Relaxed structures from a DFT study of interstitial Cl in amorphous In-Ga-Zn oxide (In:Ga:Zn = 3:2:1)

They can include metastable forms and reference structures, such as a clean host or a free molecule. Learned potentials proposed many of the starting structures, and made any amorphous part.

A periodic cell (ClGa24In36O102Zn12, charge -1), relaxed in r2SCAN:
175
Lattice="13.0278 0 0 0 13.0278 0 0 0 13.0278" pbc="T T T"
Zn 0.785 8.644 0.008
O 7.731 5.814 0.091
Ga 2.726 5.638 0.151
In 6.309 11.073 0.232
O 7.081 2.836 0.317
O 8.535 10.275 0.282
In 3.656 0.884 0.368
O 9.044 0.915 0.399
O 4.436 6.098 0.733
O 9.796 8.052 0.709
In 12.653 5.095 0.8
O 3.968 3.088 0.942
Ga 10.433 9.813 0.925
O 11.063 11.521 1.076
O 5.797 12.926 1.134
Ga 2.839 10.67 1.164
In 7.728 8.377 1.341
In 10.515 2.268 1.362
O 1.698 4.856 1.395
O 1.178 9.933 1.36
Zn 7.661 4.486 1.579
In 7.47 1.225 1.788
O 0.589 12.678 1.754
O 3.579 8.653 1.888
O 11.594 3.884 1.997
Ga 2.624 3.388 2.165
O 6.527 10.18 2.183
O 1.071 2.436 2.324
O 12.345 6.591 2.302
O 3.229 0.763 2.382
O 8.718 2.879 2.478
Ga 4.948 6.072 2.527
In 12.722 10.949 2.48
O 8.928 5.74 2.583
In 10.382 7.255 2.604
O 3.865 11.111 2.636
O 11.255 9.417 2.672
O 6.105 4.694 2.828
Ga 1.47 0.75 2.885
O 5.978 7.616 2.898
Ga 4.979 9.419 2.869
O 11.307 1.35 3.061
In 4.931 12.881 3.195
O 8.469 12.887 3.241
O 8.665 8.523 3.253
O 6.212 1.537 3.516
Zn 2.739 7.831 3.487
In 12.548 2.977 3.644
O 3.546 6.084 3.696
O 3.426 3.201 3.825
Ga 10.19 0.185 3.906
Zn 7.646 11.197 3.925
In 9.176 4.263 3.995
O 11.38 11.804 4.173
In 5.518 3.349 4.336
In 12.792 6.372 4.347
O 1.044 10.92 4.28
O 0.721 4.514 4.468
In 7.361 7.435 4.454
O 1.176 7.871 4.532
O 4.047 9.21 4.478
Zn 2.944 11.049 4.458
O 0.752 0.922 4.599
O 11.102 4.182 4.693
O 5.938 11.721 4.71
O 11.001 7.567 4.774
In 10.687 9.714 4.752
Zn 7.784 1.307 4.919
O 3.625 12.863 5.018
In 2.668 4.678 5.104
O 7.528 3.573 5.201
O 8.646 6.055 5.339
O 8.953 10.7 5.279
O 9.653 1.118 5.407
In 12.892 12.143 5.579
O 6.844 8.876 5.983
In 1.118 9.243 6.024
In 2.232 1.135 6.069
O 4.511 3.969 6.163
O 12.278 10.196 6.229
Ga 5.227 12.846 6.175
O 6.467 1.136 6.308
O 6.194 6.257 6.321
In 4.831 9.618 6.324
Ga 11.591 4.325 6.444
Ga 7.564 4.988 6.464
O 12.458 5.98 6.569
O 2.513 6.067 6.642
O 2.797 10.336 6.636
In 10.153 6.905 6.653
Zn 10.582 1.399 7.048
O 12.146 2.692 7.013
O 1.914 2.941 7.105
Zn 4.405 5.938 7.094
O 10.039 4.864 7.246
In 8.399 10.156 7.198
O 1.055 12.747 7.177
O 10.145 8.906 7.282
O 3.882 0.772 7.393
O 5.189 11.388 7.402
Ga 6.69 7.736 7.537
Ga 1.018 6.334 7.671
Zn 7.222 1.967 7.834
O 4.784 7.931 7.761
O 0.574 8.186 7.81
In 3.923 2.973 7.938
O 8.326 6.939 7.919
O 7.477 4.079 8.031
Zn 11.825 9.446 8.049
In 3.133 11.87 8.132
O 11.221 12.95 8.169
O 9.082 1.81 8.304
Ga 0.404 3.069 8.309
O 7.982 11.794 8.423
O 7.089 9.232 8.648
O 0.708 4.879 8.866
O 4.445 4.972 8.895
In 9.433 3.851 9.003
O 5.715 2.35 9.068
In 0.014 12.707 9.148
O 2.485 7.111 9.356
Ga 4.007 8.243 9.417
O 12.423 10.576 9.421
In 6.138 11.059 9.371
In 9.457 12.917 9.37
O 11.389 3.683 9.631
O 4.023 10.018 9.608
Ga 8.585 7.195 9.727
O 1.904 12.129 9.726
O 0.327 1.859 9.758
O 3.152 2.284 9.764
In 6.371 4.332 9.799
Zn 0.971 8.333 9.841
O 4.589 12.46 10.03
O 9.816 5.833 10.106
Ga 4.668 1.252 10.171
Ga 3.485 5.771 10.262
O 7.023 6.387 10.283
O 12.338 7.488 10.274
In 12.202 5.455 10.403
O 8.176 3.592 10.752
O 9.258 8.499 10.828
O 10.077 1.161 10.941
O 9.825 11.412 10.944
Cl 7.262 0.495 10.984
O 4.518 7.241 10.953
In 1.775 2.922 11.145
Ga 12.685 10.464 11.22
In 3.032 11.133 11.151
In 11.711 2.443 11.274
O 1.379 9.648 11.275
O 6.816 10.581 11.29
Ga 8.603 10.121 11.418
O 2.706 4.777 11.538
O 12.715 12.269 11.611
O 5.468 4.717 11.66
Zn 10.947 7.841 11.728
O 4.809 1.737 11.923
O 0.058 4.022 11.858
Ga 8.572 2.161 11.959
Ga 6.327 6.416 12.014
In 9.359 5.187 12.067
O 11.315 5.996 12.417
O 11.915 9.367 12.538
In 10.549 12.681 12.478
O 1.78 1.538 12.626
O 10.039 3.302 12.564
O 2.116 7.319 12.734
Ga 5.37 3.288 12.8
O 4.229 10.257 12.817
In 4.127 8.142 12.935
O 6.267 8.066 12.911
Ga 0.561 0.211 13.004
O 11.961 1.265 13.026
O 2.503 12.121 12.961

A periodic cell (ClGa24In36O102Zn12, charge -1), relaxed in HSE06:
175
Lattice="13.0278 0 0 0 13.0278 0 0 0 13.0278" pbc="T T T"
Ga 2.72 5.652 0.128
O 7.761 5.739 0.068
In 6.257 11.114 0.19
O 7.071 2.808 0.325
O 8.591 10.294 0.268
In 3.611 0.904 0.364
O 9.046 0.917 0.426
O 4.418 6.096 0.743
O 9.792 8.059 0.72
In 12.634 5.123 0.783
O 3.93 3.096 0.895
Ga 10.457 9.811 0.902
Ga 2.854 10.672 1.141
O 11.107 11.513 1.051
O 5.829 12.933 1.154
In 7.734 8.47 1.317
O 1.185 9.959 1.335
In 10.507 2.277 1.361
O 1.67 4.876 1.357
Zn 7.66 4.488 1.589
In 7.478 1.228 1.811
O 0.607 12.697 1.751
O 3.563 8.656 1.868
O 11.592 3.893 1.956
O 6.447 10.111 2.009
Ga 2.611 3.42 2.13
O 1.077 2.454 2.341
O 12.3 6.581 2.322
O 3.239 0.769 2.377
O 8.721 2.89 2.493
Ga 4.943 6.084 2.532
In 12.738 10.965 2.457
O 8.906 5.757 2.622
In 10.35 7.265 2.6
O 3.87 11.122 2.613
O 11.278 9.439 2.667
O 6.083 4.692 2.815
Ga 4.97 9.41 2.836
Ga 1.482 0.769 2.888
O 5.959 7.618 2.936
O 11.332 1.401 3.062
O 8.663 8.55 3.232
In 4.939 12.882 3.178
O 8.515 12.938 3.295
O 6.208 1.544 3.529
Zn 2.737 7.846 3.485
In 12.544 3.043 3.605
O 3.535 6.101 3.69
O 3.426 3.256 3.773
Ga 10.237 0.256 3.938
In 9.163 4.284 4.007
Zn 7.751 11.4 4.227
O 11.384 11.834 4.18
In 5.494 3.358 4.309
O 1.048 10.899 4.262
In 12.773 6.405 4.35
In 7.384 7.468 4.43
Zn 2.952 11.054 4.435
O 0.707 4.547 4.465
O 1.176 7.871 4.544
O 4.055 9.243 4.462
O 0.796 0.88 4.604
O 11.085 4.19 4.686
In 10.723 9.727 4.717
O 5.946 11.732 4.696
O 10.966 7.586 4.784
Zn 7.804 1.417 4.954
O 3.647 12.862 5.013
In 2.663 4.694 5.069
O 7.51 3.584 5.191
O 9.68 1.168 5.431
O 8.607 6.068 5.355
O 9.029 10.648 5.418
In 12.918 12.114 5.556
O 6.842 8.855 5.982
In 1.129 9.242 6.025
In 2.231 1.092 6.092
O 4.477 3.922 6.143
O 12.28 10.171 6.21
Ga 5.23 12.842 6.175
O 6.514 1.078 6.341
In 4.834 9.605 6.312
Ga 11.583 4.337 6.432
O 6.153 6.228 6.352
Ga 7.531 4.989 6.472
O 12.442 5.992 6.545
O 2.494 6.027 6.64
O 2.801 10.329 6.632
In 10.126 6.901 6.658
O 12.138 2.719 7.025
Zn 10.592 1.409 7.089
O 1.916 2.888 7.122
Zn 4.375 5.918 7.11
O 10.038 4.872 7.246
O 1.033 12.721 7.167
In 8.468 10.076 7.318
O 3.882 0.745 7.394
O 10.169 8.827 7.431
O 5.199 11.367 7.388
Ga 6.662 7.717 7.518
Ga 0.994 6.322 7.646
O 4.764 7.94 7.748
O 0.597 8.178 7.8
Zn 7.214 1.944 7.873
In 3.913 2.957 7.941
O 8.292 6.931 7.919
O 7.474 4.066 8.031
Zn 11.881 9.407 8.061
In 3.16 11.838 8.135
O 11.224 12.973 8.218
O 9.078 1.802 8.332
Ga 0.414 3.058 8.299
O 8.016 11.736 8.481
O 7.059 9.201 8.657
O 0.669 4.875 8.835
O 4.444 4.949 8.899
In 9.42 3.851 8.994
O 5.696 2.346 9.076
In 0.025 12.7 9.143
O 2.502 7.103 9.351
Ga 4.014 8.241 9.414
O 12.421 10.594 9.418
In 6.14 11.042 9.37
In 9.465 12.917 9.393
O 4.018 10.017 9.603
O 11.347 3.684 9.664
Ga 8.566 7.193 9.721
O 1.918 12.125 9.701
O 0.318 1.869 9.757
O 3.15 2.283 9.776
In 6.371 4.32 9.799
Zn 0.992 8.293 9.86
O 4.603 12.449 10.017
O 9.804 5.841 10.096
Ga 4.656 1.239 10.175
Ga 3.501 5.772 10.263
O 7.027 6.355 10.293
O 12.353 7.457 10.259
In 12.2 5.437 10.393
O 8.172 3.576 10.742
O 9.242 8.504 10.815
O 4.524 7.239 10.94
Cl 7.263 0.493 10.99
O 10.065 1.156 10.967
O 9.836 11.422 10.955
In 1.762 2.925 11.14
In 3.017 11.129 11.138
Ga 12.678 10.477 11.21
In 11.697 2.437 11.276
O 1.368 9.659 11.255
O 6.826 10.589 11.295
Ga 8.615 10.13 11.421
O 2.693 4.783 11.521
O 12.723 12.275 11.61
O 5.468 4.691 11.661
Zn 10.947 7.839 11.685
O 0.047 4.018 11.842
O 4.806 1.698 11.933
Ga 8.563 2.156 11.969
In 9.371 5.163 12.031
Ga 6.358 6.366 12.028
O 11.31 5.995 12.397
O 11.913 9.359 12.51
In 10.533 12.684 12.493
O 1.751 1.54 12.613
O 10.026 3.294 12.567
O 2.138 7.337 12.711
Ga 5.37 3.257 12.793
O 4.208 10.236 12.777
O 6.287 7.999 12.916
In 4.162 8.129 12.932
O 2.534 12.128 12.944
Ga 0.533 0.223 13.005
O 11.94 1.266 13.025
Zn 0.809 8.669 13.012

A periodic cell (Ga24In36O102Zn12), relaxed in r2SCAN:
174
Lattice="13.0278 0 0 0 13.0278 0 0 0 13.0278" pbc="T T T"
Zn 0.768 8.709 0.011
Ga 2.698 5.677 0.194
In 6.269 11.052 0.249
In 3.643 0.899 0.293
O 8.95 0.931 0.332
O 6.922 2.832 0.304
O 7.762 5.86 0.317
O 8.503 10.256 0.293
O 9.877 8.1 0.711
In 12.631 5.114 0.77
O 4.416 6.123 0.793
O 3.905 3.069 0.932
Ga 10.395 9.923 0.882
O 10.997 11.628 1.086
O 5.729 12.938 1.058
In 7.765 8.288 1.233
Ga 2.84 10.688 1.177
In 10.439 2.343 1.279
O 1.672 4.88 1.424
O 1.15 9.994 1.377
Zn 7.427 4.343 1.584
In 7.399 1.234 1.696
O 0.479 12.758 1.735
O 3.527 8.71 1.897
O 11.529 3.943 1.981
Ga 2.614 3.421 2.208
O 6.553 10.168 2.242
O 3.173 0.768 2.326
O 1.043 2.474 2.301
O 12.361 6.619 2.311
O 8.633 3.014 2.414
In 12.693 11.009 2.476
Ga 4.873 6.083 2.603
In 10.557 7.5 2.639
O 3.9 11.141 2.641
O 11.134 9.577 2.716
Ga 1.431 0.78 2.847
Ga 4.951 9.417 2.889
O 6.12 4.79 2.963
O 5.843 7.659 2.974
O 8.587 8.011 3.095
O 10.996 1.577 3.16
O 8.424 12.862 3.172
In 4.867 12.963 3.172
O 6.192 1.589 3.421
Zn 2.729 7.85 3.518
In 12.547 3.056 3.604
O 3.462 6.086 3.747
Zn 7.581 11.077 3.733
Ga 10.11 0.159 3.889
O 3.452 3.2 3.852
O 11.354 11.898 4.227
O 0.994 11.035 4.255
In 9.302 3.128 4.371
In 5.568 3.336 4.448
O 0.73 4.582 4.38
In 12.863 6.438 4.36
Zn 2.89 11.059 4.428
O 0.682 0.986 4.545
In 7.19 7.429 4.536
O 1.134 8.026 4.493
O 4.012 9.304 4.516
O 6.117 12.051 4.705
O 11.081 4.004 4.819
O 11.081 7.707 4.759
Zn 7.482 0.654 4.86
In 10.734 9.829 4.9
O 3.594 12.867 5.006
O 8.857 10.669 5.134
In 2.631 4.609 5.203
O 7.527 3.615 5.329
O 8.672 6.19 5.272
O 9.462 1.181 5.378
In 12.899 12.25 5.603
In 2.214 1.216 5.971
O 6.75 8.976 5.999
In 1.068 9.278 6.075
O 6.289 1.303 6.241
O 4.558 4.026 6.222
Ga 5.117 12.926 6.226
O 6.21 6.34 6.304
O 12.3 10.331 6.296
Ga 7.681 5.119 6.428
In 4.691 9.603 6.427
O 12.426 6.046 6.479
Ga 11.651 4.342 6.552
O 2.486 6.152 6.628
In 10.157 6.965 6.576
O 2.705 10.385 6.681
O 1.96 3.088 6.78
Zn 10.616 1.483 7.136
Zn 4.399 5.952 7.089
O 10.118 9.035 7.139
In 8.309 10.242 7.12
O 12.23 2.731 7.166
O 10.035 4.934 7.229
O 1.038 12.883 7.196
O 3.783 0.839 7.399
O 5.083 11.438 7.379
Zn 7.193 2.224 7.632
Ga 6.678 7.797 7.553
Ga 0.979 6.401 7.654
O 4.769 7.947 7.82
O 0.488 8.232 7.831
O 8.333 7.036 7.93
In 3.94 2.964 7.979
O 7.446 4.242 8.02
Zn 11.738 9.559 8.08
In 3.025 11.967 8.124
O 9.019 1.936 8.219
O 11.083 12.944 8.165
O 7.849 11.885 8.32
Ga 0.701 3.112 8.363
O 7.095 9.285 8.659
O 0.48 5.005 8.767
O 4.479 5.066 8.914
In 9.372 3.956 8.996
O 5.692 2.416 9.081
In 12.943 12.8 9.174
O 2.394 3.091 9.316
In 9.214 0.026 9.375
O 2.43 7.135 9.367
O 12.415 10.646 9.433
In 6.091 11.05 9.359
Ga 3.954 8.264 9.469
O 3.993 10.055 9.607
O 11.251 3.773 9.72
Ga 8.57 7.286 9.748
O 0.176 1.833 9.816
In 6.342 4.442 9.794
O 1.884 12.229 9.763
Zn 0.929 8.363 9.86
O 9.779 5.926 10.126
O 4.754 12.516 10.11
Ga 3.421 5.772 10.257
Ga 5.652 1.067 10.402
In 12.12 5.523 10.394
O 7.061 6.451 10.409
O 12.308 7.562 10.367
O 7.422 0.833 10.786
O 8.106 3.681 10.75
O 10.046 1.192 10.898
O 9.246 8.573 10.86
O 9.723 11.507 10.904
O 4.455 7.262 10.982
In 3.042 11.202 11.147
In 11.662 2.487 11.245
In 1.726 2.975 11.212
Ga 12.692 10.512 11.226
O 1.378 9.697 11.284
O 6.812 10.703 11.303
Ga 8.572 10.189 11.406
O 2.752 4.791 11.61
O 12.659 12.311 11.625
O 4.632 1.871 11.726
O 5.484 4.785 11.701
Ga 8.474 2.07 11.774
Zn 10.919 7.875 11.802
O 0.02 4.09 11.867
In 9.278 5.177 12.044
Ga 6.322 6.418 12.113
O 11.227 6.003 12.45
In 10.506 12.732 12.428
O 9.916 3.289 12.518
O 1.749 1.543 12.613
O 11.892 9.46 12.561
Ga 5.243 3.322 12.746
O 2.069 7.35 12.775
O 4.227 10.265 12.826
O 6.232 8.096 12.918
In 4.077 8.156 12.944
Ga 0.486 0.27 12.989
O 11.897 1.329 13.026
O 2.5 12.134 12.975
